Relaxed structures from a DFT study of interstitial H at the coincidence interface of RuAl(110) with Ti-terminated TiN(111)

They can include metastable forms and reference structures, such as a clean host or a free molecule. Learned potentials proposed many of the starting structures, and made any amorphous part.

A periodic cell (Al78HN63Ru78Ti84), relaxed in r2SCAN with the first 68 atoms held:
304
Lattice="-2.9827 8.4365 0 -17.8964 -4.2182 0 0.049 0.2962 22.4024" pbc="T T T"
N -12.57 -0.913 18.349
N -15.535 -0.338 18.343
N -14.607 4.693 18.337
N -14.542 -3.151 18.364
N -17.485 -2.55 18.403
N -9.612 -1.518 18.416
N -18.515 0.248 18.357
N -7.617 0.705 18.439
N -10.617 1.309 18.4
N -13.598 1.882 18.378
N -16.556 2.457 18.387
N -19.497 3.048 18.406
N -8.658 3.514 18.415
N -11.647 4.104 18.364
N -3.623 5.074 18.389
N -6.622 5.694 18.447
N -4.571 7.875 18.431
N -4.587 0.071 18.464
N -2.596 2.283 18.455
N -5.631 2.909 18.454
N -9.627 6.313 18.472
Ti -12.896 -2.577 19.523
Ti -15.791 -1.997 19.533
Ti -11.995 2.434 19.497
Ti -0.883 2.808 19.515
Ti -14.958 3.036 19.514
Ti -12.997 5.222 19.54
Ti -4.922 6.165 19.546
Ti -7.98 -0.923 19.558
Ti -10.929 -0.317 19.562
Ti -13.887 0.222 19.587
Ti -2.849 0.608 19.623
Ti -16.855 0.752 19.596
Ti -5.904 1.201 19.615
Ti -8.972 1.828 19.593
Ti -3.946 3.429 19.582
Ti -17.883 3.623 19.553
Ti -7.011 4.033 19.61
Ti -10.038 4.619 19.611
Ti -1.94 5.539 19.564
Ti -7.95 6.827 19.589
Ti -2.895 8.449 19.572
Ru -15.34 4.634 21.64
Ru -18.453 4.808 21.649
Ru -12.335 0.42 21.672
Ru -9.36 0.365 21.673
Ru -15.378 0.53 21.69
Ru -18.414 0.641 21.697
Ru -0.652 0.641 21.748
Ru -12.19 4.625 21.726
Ru -3.452 4.836 21.716
Ru -6.486 0.363 21.788
Ru -9.165 4.659 21.817
Ru -6.302 4.822 21.774
Al -10.859 -1.746 21.929
Al -13.932 -1.593 21.899
Al -17.003 -1.483 21.92
Ru -3.638 0.549 21.852
Al -13.752 2.548 21.922
Al -10.732 2.527 21.921
Al -16.845 2.63 21.941
Al -7.798 2.546 21.99
Al -4.996 2.647 22.024
Al -2.088 2.718 21.974
Al -19.919 2.755 21.967
Al -10.791 6.669 22.092
Al -4.99 6.977 22.1
Al -7.888 6.814 22.215
Al -16.951 -3.946 1.532
Ru -15.444 -1.874 1.533
Ru -12.422 -1.929 1.526
Al -13.906 0.192 1.491
Al -10.906 0.162 1.508
Al -16.932 0.251 1.505
Ru -15.396 2.314 1.541
Al -16.915 4.44 1.487
Al -13.887 4.385 1.503
Al -2.028 4.49 1.54
Ru -9.428 -1.956 1.601
Ru -18.441 -1.835 1.585
Al -7.956 0.18 1.601
Al -2.043 0.275 1.622
Ru -12.383 2.277 1.554
Ru -9.414 2.284 1.598
Ru -6.461 2.318 1.644
Ru -18.423 2.368 1.559
Ru -3.509 2.362 1.631
Al -10.884 4.371 1.597
Al -4.964 4.459 1.619
Ru -3.506 6.607 1.636
Al -5.015 0.225 1.676
Al -7.9 4.411 1.661
Ru -9.44 6.5 1.734
Ru -6.458 6.573 1.738
Al -13.919 -1.893 3.644
Ru -18.414 0.235 3.642
Ru -15.418 0.219 3.605
Ru -12.415 0.206 3.615
Ru -18.398 4.449 3.631
Ru -15.409 4.429 3.618
Al -16.915 -1.88 3.677
Al -10.933 -1.903 3.683
Ru -9.439 0.206 3.674
Ru -6.474 0.215 3.745
Ru -0.504 0.242 3.691
Al -19.888 2.347 3.719
Al -16.912 2.333 3.659
Al -13.913 2.318 3.657
Al -10.923 2.317 3.704
Al -2.004 2.342 3.737
Ru -12.427 4.417 3.663
Ru -9.439 4.425 3.729
Ru -6.451 4.444 3.747
Ru -3.48 4.456 3.703
Ru -3.489 0.235 3.75
Al -7.95 2.325 3.758
Al -4.975 2.336 3.775
Al -10.954 6.536 3.778
Al -7.953 6.55 3.834
Al -4.958 6.562 3.804
Al -16.915 0.211 5.701
Al -13.922 0.225 5.675
Al -10.924 0.24 5.736
Al -16.899 4.437 5.732
Al -13.928 4.45 5.748
Ru -18.386 -1.905 5.816
Ru -15.402 -1.897 5.758
Ru -12.421 -1.876 5.767
Ru -9.456 -1.864 5.839
Al -7.964 0.242 5.83
Al -1.975 0.216 5.831
Ru -18.392 2.316 5.802
Ru -15.424 2.33 5.759
Ru -12.44 2.35 5.777
Ru -9.452 2.359 5.841
Al -19.868 4.432 5.77
Al -4.952 4.44 5.836
Al -1.985 4.426 5.787
Al -10.958 4.458 5.801
Al -7.965 4.457 5.844
Al -4.973 0.23 5.865
Ru -6.465 2.346 5.887
Ru -3.473 2.322 5.874
Ru -3.457 6.539 5.864
Ru -9.463 6.569 5.891
Ru -6.453 6.555 5.899
Al -13.879 -1.889 7.836
Ru -15.417 0.2 7.77
Ru -12.437 0.275 7.781
Al -13.975 2.362 7.848
Al -16.848 -1.939 7.887
Al -10.939 -1.838 7.913
Ru -18.369 0.166 7.87
Ru -0.449 0.172 7.923
Ru -9.468 0.304 7.92
Al -16.911 2.314 7.888
Al -10.997 2.406 7.911
Ru -18.367 4.41 7.879
Ru -3.451 4.404 7.948
Ru -15.415 4.455 7.866
Ru -12.466 4.492 7.91
Ru -9.495 4.499 7.945
Ru -6.462 4.462 7.941
Ru -3.444 0.21 7.976
Ru -6.473 0.267 7.983
Al -19.847 2.282 7.968
Al -4.955 2.327 8.016
Al -1.939 2.282 7.976
Al -7.982 2.391 7.995
Al -4.937 6.526 8.002
Al -10.975 6.616 8
Al -7.967 6.591 8.001
Al -13.941 0.254 9.699
Al -16.836 0.089 9.81
Al -11.037 0.408 9.832
Al -19.742 4.347 9.941
Al -1.908 4.307 9.944
Al -16.835 4.417 9.89
Al -14.034 4.522 9.925
Al -8.02 4.573 9.913
Al -1.836 0.116 9.994
Al -4.914 0.219 10.013
Al -7.979 0.366 9.991
Al -4.988 4.435 9.966
Al -11.099 4.544 9.986
Ru -15.207 -1.92 10.063
Ru -12.361 -1.73 10.132
Ru -15.527 2.243 10.136
Ru -12.664 2.413 10.099
Ru -18.191 -2.008 10.163
Ru -9.49 -1.733 10.243
Ru -18.377 2.227 10.197
Ru -9.607 2.445 10.165
Ru -3.415 6.42 10.218
Ru -6.444 6.544 10.218
Ru -9.492 6.641 10.232
Ru -3.373 2.256 10.261
Ru -6.478 2.421 10.25
H -8.677 3.46 11.413
Ti -12.952 -2.587 12.299
Ti -16.008 -1.991 12.291
Ti -13.89 0.223 12.324
Ti -11.803 2.426 12.311
Ti -1.051 2.822 12.341
Ti -14.825 3.019 12.304
Ti -17.893 3.625 12.329
Ti -12.864 5.22 12.324
Ti -4.986 6.3 12.321
Ti -7.953 6.835 12.326
Ti -7.929 -1.073 12.352
Ti -10.881 -0.47 12.36
Ti -3.067 0.614 12.38
Ti -16.92 0.886 12.365
Ti -5.966 1.19 12.385
Ti -8.841 1.797 12.41
Ti -3.96 3.429 12.359
Ti -6.903 4.019 12.395
Ti -9.844 4.618 12.433
Ti -2.004 5.733 12.35
Ti -3.058 8.463 12.4
N -12.215 0.734 13.445
N -11.24 -2.093 13.479
N -14.27 -1.455 13.451
N -17.27 -0.822 13.483
N -9.246 0.117 13.512
N -1.372 1.167 13.51
N -15.218 1.358 13.465
N -4.318 1.767 13.545
N -18.216 1.979 13.523
N -13.179 3.535 13.499
N -2.344 4.006 13.506
N -16.208 4.142 13.46
N -5.29 4.595 13.522
N -19.243 4.771 13.459
N -8.238 5.172 13.545
N -11.229 5.745 13.523
N -6.285 -0.473 13.566
N -7.233 2.355 13.579
N -10.193 2.943 13.556
N -3.325 6.805 13.557
N -6.304 7.391 13.571
Ti -14.59 -3.138 14.642
Ti -17.567 -2.523 14.686
Ti -9.576 -1.552 14.704
Ti -12.577 -0.936 14.675
Ti -15.576 -0.324 14.668
Ti -18.572 0.298 14.7
Ti -7.613 0.668 14.75
Ti -10.578 1.265 14.699
Ti -13.545 1.858 14.656
Ti -2.647 2.296 14.719
Ti -16.536 2.488 14.676
Ti -19.527 3.113 14.706
Ti -11.567 4.088 14.728
Ti -14.568 4.695 14.675
Ti -3.642 5.132 14.716
Ti -6.614 5.711 14.729
Ti -9.579 6.292 14.732
Ti -4.633 7.931 14.745
Ti -4.641 0.083 14.771
Ti -5.61 2.891 14.751
Ti -8.576 3.494 14.78
N -12.908 -2.609 15.908
N -15.885 -2.006 15.921
N -10.924 -0.395 15.937
N -13.905 0.204 15.91
N -16.882 0.805 15.926
N -11.914 2.41 15.935
N -14.896 3.01 15.915
N -17.875 3.623 15.931
N -12.912 5.23 15.939
N -7.933 -0.994 15.983
N -2.972 0.622 15.992
N -5.949 1.224 16.006
N -8.93 1.816 15.981
N -0.979 2.821 15.954
N -3.967 3.429 15.981
N -6.944 4.04 15.999
N -9.927 4.64 15.983
N -1.972 5.635 15.956
N -4.959 6.248 15.986
N -7.936 6.848 16.004
N -2.965 8.45 15.959
Ti -14.215 -1.467 17.145
Ti -11.242 -2.059 17.172
Ti -17.207 -0.876 17.167
Ti -6.281 -0.451 17.242
Ti -9.281 0.163 17.215
Ti -12.262 0.757 17.184
Ti -1.292 1.14 17.227
Ti -15.223 1.344 17.19
Ti -18.198 1.921 17.198
Ti -7.27 2.355 17.242
Ti -10.273 2.961 17.193
Ti -13.267 3.555 17.151
Ti -2.313 3.94 17.208
Ti -16.232 4.161 17.155
Ti -5.305 4.563 17.236
Ti -19.194 4.758 17.193
Ti -11.268 5.779 17.223
Ti -3.271 6.754 17.212
Ti -6.265 7.377 17.247
Ti -4.268 1.753 17.271
Ti -8.296 5.193 17.26

A slab (Al78HN63Ru78Ti84, net moment 15.1 μB), relaxed in r2SCAN with the first 68 atoms held:
304
Lattice="-2.9827 8.4365 0 -17.8964 -4.2182 0 0 0 33.09" pbc="T T F"
N -14.542 -3.151 12.512
N -12.57 -0.913 12.497
N -15.535 -0.338 12.491
N -18.515 0.248 12.505
N -10.617 1.309 12.548
N -13.598 1.882 12.526
N -16.556 2.457 12.535
N -11.647 4.104 12.512
N -14.607 4.693 12.485
N -3.623 5.074 12.537
N -17.485 -2.55 12.551
N -9.612 -1.518 12.564
N -4.587 0.071 12.612
N -7.617 0.705 12.587
N -2.596 2.283 12.603
N -5.631 2.909 12.602
N -19.497 3.048 12.554
N -8.658 3.514 12.564
N -6.622 5.694 12.595
N -9.627 6.313 12.62
N -4.571 7.875 12.579
Ti -11.995 2.434 13.645
Ti -12.896 -2.577 13.671
Ti -15.791 -1.997 13.681
Ti -18.78 -1.41 13.663
Ti -7.98 -0.923 13.706
Ti -10.929 -0.317 13.71
Ti -13.887 0.222 13.735
Ti -16.855 0.752 13.744
Ti -19.837 1.321 13.712
Ti -8.972 1.828 13.741
Ti -14.958 3.036 13.662
Ti -3.946 3.429 13.73
Ti -17.883 3.623 13.701
Ti -20.792 4.231 13.72
Ti -12.997 5.222 13.688
Ti -4.922 6.165 13.694
Ti -7.95 6.827 13.738
Ti -2.849 0.608 13.771
Ti -5.904 1.201 13.764
Ti -7.011 4.033 13.758
Ti -10.038 4.619 13.76
Ru -15.47 -3.628 15.797
Ru -12.335 0.42 15.821
Ru -9.36 0.365 15.821
Ru -15.378 0.53 15.838
Ru -18.414 0.641 15.845
Ru -15.34 4.634 15.788
Ru -6.486 0.363 15.936
Ru -0.652 0.641 15.897
Ru -12.19 4.625 15.875
Ru -6.302 4.822 15.922
Ru -3.452 4.836 15.864
Al -13.932 -1.593 16.047
Ru -3.638 0.549 16
Ru -9.165 4.659 15.965
Al -10.859 -1.746 16.077
Al -17.003 -1.483 16.068
Al -13.752 2.548 16.07
Al -10.732 2.527 16.069
Al -7.798 2.546 16.138
Al -16.845 2.63 16.089
Al -2.088 2.718 16.123
Al -19.919 2.755 16.115
Al -7.808 -1.767 16.24
Al -4.996 2.647 16.172
Al -4.99 6.977 16.248
Al -7.888 6.814 16.363
H -12.559 -0.892 5.523
Ti -17.892 -4.203 6.529
Ti -12.898 -2.572 6.506
Ti -15.899 -1.993 6.508
Ti -18.883 -1.394 6.53
Ti -7.929 -0.964 6.542
Ti -10.924 -0.367 6.518
Ti -13.885 0.213 6.505
Ti -16.882 0.814 6.508
Ti -19.88 1.419 6.524
Ti -8.925 1.841 6.54
Ti -11.894 2.454 6.517
Ti -14.89 3.041 6.508
Ti -17.88 3.637 6.512
Ti -9.915 4.659 6.54
Ti -12.888 5.254 6.517
Ti -2.975 0.623 6.55
Ti -5.942 1.237 6.553
Ti -3.97 3.436 6.552
Ti -6.939 4.05 6.554
Ti -4.961 6.248 6.551
Ti -7.93 6.863 6.553
N -16.225 -3.675 7.628
N -11.24 -2.049 7.624
N -14.232 -1.457 7.618
N -17.218 -0.861 7.631
N -12.239 0.765 7.625
N -15.235 1.361 7.614
N -18.211 1.951 7.626
N -10.248 2.98 7.65
N -13.235 3.574 7.622
N -16.223 4.156 7.615
N -11.243 5.793 7.65
N -6.277 -0.438 7.672
N -9.244 0.168 7.65
N -1.312 1.149 7.657
N -4.291 1.76 7.677
N -7.272 2.373 7.67
N -2.308 3.96 7.652
N -5.289 4.573 7.675
N -8.266 5.185 7.671
N -3.3 6.775 7.655
N -6.281 7.387 7.677
Ti -14.562 -3.14 8.822
Ti -17.542 -2.547 8.847
Ti -9.59 -1.511 8.844
Ti -12.572 -0.921 8.835
Ti -15.557 -0.324 8.826
Ti -18.544 0.272 8.844
Ti -10.583 1.291 8.846
Ti -13.575 1.886 8.822
Ti -16.551 2.483 8.827
Ti -19.533 3.083 8.846
Ti -14.573 4.704 8.825
Ti -4.622 0.086 8.898
Ti -7.606 0.695 8.877
Ti -2.628 2.278 8.875
Ti -5.613 2.892 8.889
Ti -8.599 3.508 8.88
Ti -11.586 4.112 8.854
Ti -3.627 5.094 8.871
Ti -6.614 5.707 8.886
Ti -9.594 6.317 8.872
Ti -4.621 7.908 8.875
N -12.906 -2.599 10.073
N -15.877 -2.01 10.08
N -18.864 -1.41 10.102
N -7.937 -0.977 10.124
N -10.92 -0.377 10.091
N -13.902 0.213 10.072
N -2.961 0.61 10.137
N -16.877 0.803 10.078
N -5.95 1.226 10.148
N -19.859 1.403 10.1
N -8.935 1.836 10.119
N -11.922 2.43 10.082
N -14.906 3.019 10.069
N -3.962 3.417 10.127
N -17.876 3.613 10.081
N -6.954 4.036 10.137
N -20.852 4.217 10.105
N -9.934 4.65 10.119
N -12.914 5.25 10.085
N -4.951 6.236 10.128
N -7.938 6.85 10.146
Ti -16.206 -3.687 11.349
Ti -11.241 -2.052 11.326
Ti -14.216 -1.462 11.313
Ti -17.206 -0.879 11.324
Ti -12.261 0.763 11.334
Ti -15.223 1.345 11.342
Ti -18.197 1.917 11.35
Ti -10.28 2.971 11.347
Ti -13.266 3.564 11.31
Ti -16.227 4.159 11.315
Ti -6.28 -0.448 11.389
Ti -9.279 0.17 11.362
Ti -1.287 1.131 11.378
Ti -4.27 1.754 11.417
Ti -7.277 2.361 11.392
Ti -2.309 3.938 11.36
Ti -5.303 4.562 11.386
Ti -8.296 5.195 11.406
Ti -11.268 5.785 11.373
Ti -3.272 6.752 11.365
Ti -6.266 7.378 11.399
Al -16.867 4.732 18.047
Al -16.899 -3.651 18.087
Ru -15.394 -1.578 18.088
Ru -12.378 -1.641 18.081
Ru -18.389 -1.537 18.134
Al -10.866 0.449 18.071
Al -16.878 0.545 18.073
Al -13.86 0.483 18.06
Ru -15.347 2.603 18.097
Ru -12.338 2.561 18.107
Ru -9.369 2.567 18.144
Ru -18.371 2.663 18.112
Al -13.844 4.673 18.061
Al -1.973 4.784 18.099
Ru -9.386 -1.673 18.152
Al -7.918 0.464 18.154
Al -4.97 0.513 18.222
Al -1.992 0.568 18.171
Ru -6.415 2.605 18.186
Ru -3.46 2.655 18.174
Al -10.842 4.656 18.151
Al -7.855 4.699 18.209
Al -4.912 4.752 18.168
Ru -3.454 6.901 18.183
Ru -9.395 6.783 18.277
Ru -6.41 6.863 18.279
Al -16.864 -1.581 20.23
Al -13.877 -1.606 20.206
Al -10.898 -1.628 20.237
Ru -18.356 0.532 20.219
Ru -15.365 0.51 20.199
Ru -12.377 0.485 20.203
Ru -9.41 0.479 20.241
Ru -0.455 0.542 20.244
Al -16.857 2.624 20.217
Al -13.864 2.598 20.218
Ru -18.352 4.743 20.2
Ru -15.366 4.713 20.192
Ru -12.384 4.692 20.228
Al -7.931 -1.628 20.316
Ru -6.434 0.493 20.289
Ru -3.442 0.526 20.292
Al -19.838 2.643 20.263
Al -10.883 2.59 20.251
Al -7.911 2.598 20.288
Al -4.928 2.623 20.299
Al -1.953 2.64 20.272
Ru -9.393 4.698 20.28
Ru -6.404 4.725 20.291
Ru -3.43 4.749 20.259
Al -4.911 6.855 20.334
Al -7.906 6.83 20.36
Al -16.851 -3.699 22.338
Ru -15.364 -1.598 22.337
Ru -12.389 -1.61 22.342
Al -16.856 0.512 22.322
Al -13.874 0.502 22.316
Al -10.9 0.496 22.342
Ru -15.366 2.612 22.335
Ru -12.386 2.604 22.349
Al -16.857 4.725 22.315
Al -13.881 4.712 22.326
Ru -18.345 -1.59 22.363
Ru -9.418 -1.617 22.381
Al -7.925 0.496 22.376
Al -4.932 0.506 22.391
Al -1.936 0.518 22.373
Ru -18.343 2.624 22.355
Ru -9.405 2.606 22.383
Ru -6.42 2.613 22.403
Ru -3.435 2.623 22.395
Al -10.902 4.712 22.36
Al -7.908 4.721 22.388
Al -4.916 4.732 22.385
Al -1.938 4.735 22.355
Ru -9.411 6.825 22.416
Ru -6.411 6.839 22.425
Ru -3.422 6.846 22.396
Al -13.876 -1.604 24.445
Ru -18.34 0.51 24.445
Ru -15.365 0.506 24.426
Ru -12.391 0.502 24.436
Al -16.852 2.616 24.449
Al -13.879 2.612 24.445
Ru -18.343 4.729 24.434
Ru -15.37 4.721 24.43
Ru -12.394 4.716 24.448
Al -16.85 -1.6 24.452
Al -10.906 -1.608 24.466
Al -7.924 -1.608 24.495
Ru -9.413 0.501 24.462
Ru -6.426 0.504 24.48
Ru -3.431 0.511 24.479
Ru -0.443 0.514 24.459
Al -19.827 2.619 24.478
Al -10.902 2.61 24.468
Al -7.917 2.612 24.494
Al -4.925 2.616 24.5
Al -1.935 2.619 24.479
Ru -9.409 4.717 24.472
Ru -6.416 4.723 24.483
Ru -3.426 4.727 24.472
Al -7.913 6.832 24.512
Al -4.916 6.837 24.506
Al -16.842 -3.715 26.537
Ru -15.362 -1.604 26.546
Al -16.846 0.506 26.526
Al -13.881 0.505 26.523
Al -10.911 0.505 26.54
Ru -15.364 2.615 26.544
Al -16.855 4.723 26.525
Al -13.888 4.726 26.53
Al -10.91 4.727 26.548
Al -1.926 4.725 26.547
Ru -18.334 -1.602 26.561
Ru -12.397 -1.605 26.552
Ru -9.421 -1.605 26.572
Al -7.925 0.505 26.557
Al -4.927 0.504 26.563
Al -1.93 0.503 26.555
Ru -18.332 2.616 26.558
Ru -12.398 2.613 26.554
Ru -9.417 2.614 26.575
Ru -6.422 2.615 26.588
Ru -3.424 2.615 26.581
Al -7.917 4.726 26.562
Al -4.917 4.725 26.563
Ru -9.413 6.833 26.589
Ru -6.414 6.834 26.594
Ru -3.418 6.834 26.582

A slab (Al78HN63Ru78Ti84, net moment 15.1 μB), relaxed in r2SCAN with the first 68 atoms held:
304
Lattice="-2.9827 8.4365 0 -17.8964 -4.2182 0 0 0 33.09" pbc="T T F"
N -14.542 -3.151 12.512
N -12.57 -0.913 12.497
N -15.535 -0.338 12.491
N -18.515 0.248 12.505
N -10.617 1.309 12.548
N -13.598 1.882 12.526
N -16.556 2.457 12.535
N -11.647 4.104 12.512
N -14.607 4.693 12.485
N -3.623 5.074 12.537
N -17.485 -2.55 12.551
N -9.612 -1.518 12.564
N -4.587 0.071 12.612
N -7.617 0.705 12.587
N -2.596 2.283 12.603
N -5.631 2.909 12.602
N -19.497 3.048 12.554
N -8.658 3.514 12.564
N -6.622 5.694 12.595
N -9.627 6.313 12.62
N -4.571 7.875 12.579
Ti -11.995 2.434 13.645
Ti -12.896 -2.577 13.671
Ti -15.791 -1.997 13.681
Ti -18.78 -1.41 13.663
Ti -7.98 -0.923 13.706
Ti -10.929 -0.317 13.71
Ti -13.887 0.222 13.735
Ti -16.855 0.752 13.744
Ti -19.837 1.321 13.712
Ti -8.972 1.828 13.741
Ti -14.958 3.036 13.662
Ti -3.946 3.429 13.73
Ti -17.883 3.623 13.701
Ti -20.792 4.231 13.72
Ti -12.997 5.222 13.688
Ti -4.922 6.165 13.694
Ti -7.95 6.827 13.738
Ti -2.849 0.608 13.771
Ti -5.904 1.201 13.764
Ti -7.011 4.033 13.758
Ti -10.038 4.619 13.76
Ru -15.47 -3.628 15.797
Ru -12.335 0.42 15.821
Ru -9.36 0.365 15.821
Ru -15.378 0.53 15.838
Ru -18.414 0.641 15.845
Ru -15.34 4.634 15.788
Ru -6.486 0.363 15.936
Ru -0.652 0.641 15.897
Ru -12.19 4.625 15.875
Ru -6.302 4.822 15.922
Ru -3.452 4.836 15.864
Al -13.932 -1.593 16.047
Ru -3.638 0.549 16
Ru -9.165 4.659 15.965
Al -10.859 -1.746 16.077
Al -17.003 -1.483 16.068
Al -13.752 2.548 16.07
Al -10.732 2.527 16.069
Al -7.798 2.546 16.138
Al -16.845 2.63 16.089
Al -2.088 2.718 16.123
Al -19.919 2.755 16.115
Al -7.808 -1.767 16.24
Al -4.996 2.647 16.172
Al -4.99 6.977 16.248
Al -7.888 6.814 16.363
H -4.298 1.757 5.401
Ti -12.9 -2.585 6.501
Ti -15.891 -1.993 6.507
Ti -18.884 -1.393 6.532
Ti -7.912 -0.957 6.54
Ti -10.907 -0.364 6.515
Ti -0.01 0.017 6.53
Ti -13.898 0.226 6.501
Ti -3.011 0.653 6.541
Ti -16.889 0.821 6.508
Ti -5.902 1.246 6.546
Ti -8.903 1.842 6.538
Ti -11.901 2.447 6.515
Ti -14.89 3.041 6.505
Ti -3.976 3.393 6.54
Ti -17.88 3.633 6.509
Ti -9.917 4.656 6.54
Ti -12.894 5.255 6.516
Ti -1.993 5.629 6.527
Ti -4.961 6.246 6.549
Ti -6.938 4.045 6.557
Ti -7.932 6.863 6.557
N -16.229 -3.677 7.623
N -11.241 -2.048 7.622
N -14.23 -1.455 7.616
N -17.22 -0.861 7.628
N -9.25 0.166 7.646
N -12.238 0.762 7.622
N -15.227 1.354 7.615
N -18.22 1.951 7.625
N -10.246 2.976 7.643
N -13.235 3.574 7.622
N -16.222 4.167 7.615
N -11.243 5.795 7.644
N -6.272 -0.435 7.671
N -1.318 1.149 7.653
N -4.291 1.762 7.749
N -7.264 2.371 7.67
N -2.313 3.958 7.65
N -5.284 4.571 7.668
N -8.264 5.185 7.67
N -3.304 6.775 7.654
N -6.279 7.39 7.669
Ti -14.567 -3.14 8.822
Ti -17.543 -2.546 8.844
Ti -9.588 -1.515 8.844
Ti -12.572 -0.921 8.823
Ti -15.561 -0.326 8.828
Ti -18.544 0.274 8.843
Ti -10.584 1.295 8.846
Ti -13.57 1.887 8.825
Ti -16.554 2.481 8.827
Ti -19.533 3.083 8.845
Ti -11.585 4.111 8.849
Ti -14.569 4.705 8.827
Ti -4.624 0.074 8.909
Ti -7.602 0.696 8.877
Ti -2.616 2.281 8.884
Ti -5.621 2.899 8.899
Ti -8.598 3.507 8.88
Ti -3.63 5.093 8.87
Ti -6.613 5.707 8.882
Ti -9.594 6.316 8.871
Ti -4.625 7.909 8.874
N -12.906 -2.599 10.071
N -15.879 -2.01 10.08
N -18.861 -1.409 10.104
N -7.936 -0.977 10.124
N -10.92 -0.377 10.088
N -13.901 0.212 10.071
N -2.961 0.61 10.14
N -16.878 0.803 10.077
N -19.861 1.403 10.099
N -8.934 1.835 10.118
N -11.921 2.431 10.082
N -14.906 3.019 10.068
N -3.962 3.418 10.13
N -17.878 3.613 10.08
N -6.956 4.038 10.139
N -20.853 4.217 10.104
N -9.934 4.649 10.117
N -12.913 5.25 10.085
N -4.951 6.236 10.127
N -7.938 6.847 10.147
N -5.95 1.226 10.15
Ti -16.207 -3.687 11.349
Ti -11.242 -2.051 11.326
Ti -14.215 -1.462 11.312
Ti -17.207 -0.879 11.323
Ti -12.26 0.762 11.333
Ti -15.223 1.345 11.342
Ti -18.197 1.917 11.35
Ti -10.279 2.97 11.346
Ti -13.266 3.564 11.309
Ti -16.227 4.158 11.314
Ti -6.282 -0.448 11.391
Ti -9.279 0.169 11.361
Ti -1.286 1.13 11.38
Ti -4.27 1.754 11.419
Ti -7.279 2.359 11.394
Ti -2.31 3.939 11.362
Ti -5.303 4.563 11.388
Ti -8.295 5.195 11.404
Ti -11.268 5.785 11.373
Ti -3.271 6.752 11.364
Ti -6.264 7.377 11.401
Al -16.867 4.732 18.047
Al -16.899 -3.651 18.087
Ru -15.394 -1.578 18.088
Ru -12.378 -1.641 18.081
Ru -18.389 -1.537 18.134
Al -10.866 0.448 18.071
Al -16.878 0.545 18.073
Al -13.86 0.483 18.06
Ru -15.347 2.603 18.097
Ru -12.339 2.561 18.107
Ru -9.369 2.567 18.144
Ru -18.371 2.663 18.112
Al -13.844 4.673 18.062
Al -1.973 4.784 18.099
Ru -9.386 -1.673 18.152
Al -7.918 0.464 18.154
Al -4.97 0.513 18.222
Al -1.992 0.568 18.171
Ru -6.415 2.605 18.186
Ru -3.46 2.655 18.174
Al -10.842 4.656 18.151
Al -7.855 4.699 18.209
Al -4.912 4.752 18.168
Ru -3.454 6.902 18.183
Ru -9.395 6.783 18.278
Ru -6.41 6.863 18.28
Al -16.864 -1.581 20.23
Al -13.877 -1.606 20.206
Al -10.898 -1.628 20.237
Ru -18.356 0.532 20.219
Ru -15.365 0.51 20.199
Ru -12.377 0.485 20.203
Ru -9.41 0.478 20.241
Ru -0.455 0.542 20.244
Al -16.857 2.624 20.216
Al -13.864 2.598 20.218
Ru -18.352 4.743 20.2
Ru -15.366 4.713 20.192
Ru -12.384 4.692 20.228
Al -7.931 -1.628 20.316
Ru -6.434 0.493 20.289
Ru -3.442 0.526 20.292
Al -19.838 2.643 20.263
Al -10.883 2.59 20.251
Al -7.911 2.598 20.289
Al -4.928 2.623 20.299
Al -1.953 2.64 20.272
Ru -9.393 4.698 20.28
Ru -6.404 4.725 20.292
Ru -3.43 4.749 20.259
Al -4.911 6.855 20.334
Al -7.906 6.83 20.36
Al -16.851 -3.699 22.338
Ru -15.364 -1.598 22.337
Ru -12.389 -1.61 22.342
Al -16.856 0.512 22.322
Al -13.874 0.502 22.316
Al -10.9 0.496 22.342
Ru -15.366 2.612 22.335
Ru -12.386 2.604 22.349
Al -16.857 4.725 22.315
Al -13.881 4.712 22.326
Ru -18.345 -1.59 22.363
Ru -9.417 -1.617 22.381
Al -7.925 0.496 22.376
Al -4.932 0.506 22.391
Al -1.937 0.518 22.373
Ru -18.343 2.624 22.354
Ru -9.405 2.606 22.383
Ru -6.42 2.613 22.404
Ru -3.435 2.623 22.395
Al -10.902 4.712 22.36
Al -7.908 4.721 22.388
Al -4.916 4.732 22.385
Al -1.938 4.735 22.355
Ru -9.411 6.825 22.416
Ru -6.411 6.839 22.425
Ru -3.422 6.846 22.396
Al -13.876 -1.604 24.445
Ru -18.34 0.51 24.445
Ru -15.365 0.506 24.426
Ru -12.391 0.502 24.436
Al -16.852 2.616 24.448
Al -13.879 2.612 24.445
Ru -18.343 4.728 24.434
Ru -15.37 4.72 24.43
Ru -12.394 4.716 24.449
Al -16.85 -1.6 24.452
Al -10.906 -1.608 24.466
Al -7.924 -1.608 24.495
Ru -9.413 0.501 24.462
Ru -6.426 0.504 24.48
Ru -3.431 0.511 24.479
Ru -0.443 0.514 24.459
Al -19.827 2.619 24.478
Al -10.902 2.61 24.468
Al -7.917 2.612 24.494
Al -4.925 2.616 24.5
Al -1.935 2.619 24.479
Ru -9.409 4.717 24.473
Ru -6.416 4.723 24.483
Ru -3.426 4.727 24.472
Al -7.913 6.832 24.512
Al -4.916 6.837 24.506
Al -16.842 -3.716 26.537
Ru -15.362 -1.604 26.546
Al -16.846 0.506 26.526
Al -13.881 0.505 26.523
Al -10.911 0.505 26.54
Ru -15.364 2.615 26.544
Al -16.855 4.723 26.525
Al -13.888 4.726 26.53
Al -10.91 4.726 26.548
Al -1.926 4.725 26.547
Ru -18.334 -1.602 26.561
Ru -12.397 -1.605 26.552
Ru -9.421 -1.605 26.572
Al -7.925 0.505 26.557
Al -4.927 0.504 26.563
Al -1.93 0.503 26.555
Ru -18.332 2.616 26.558
Ru -12.398 2.613 26.554
Ru -9.417 2.614 26.575
Ru -6.422 2.615 26.588
Ru -3.424 2.615 26.581
Al -7.917 4.726 26.562
Al -4.917 4.725 26.563
Ru -9.413 6.833 26.589
Ru -6.414 6.834 26.594
Ru -3.418 6.834 26.581
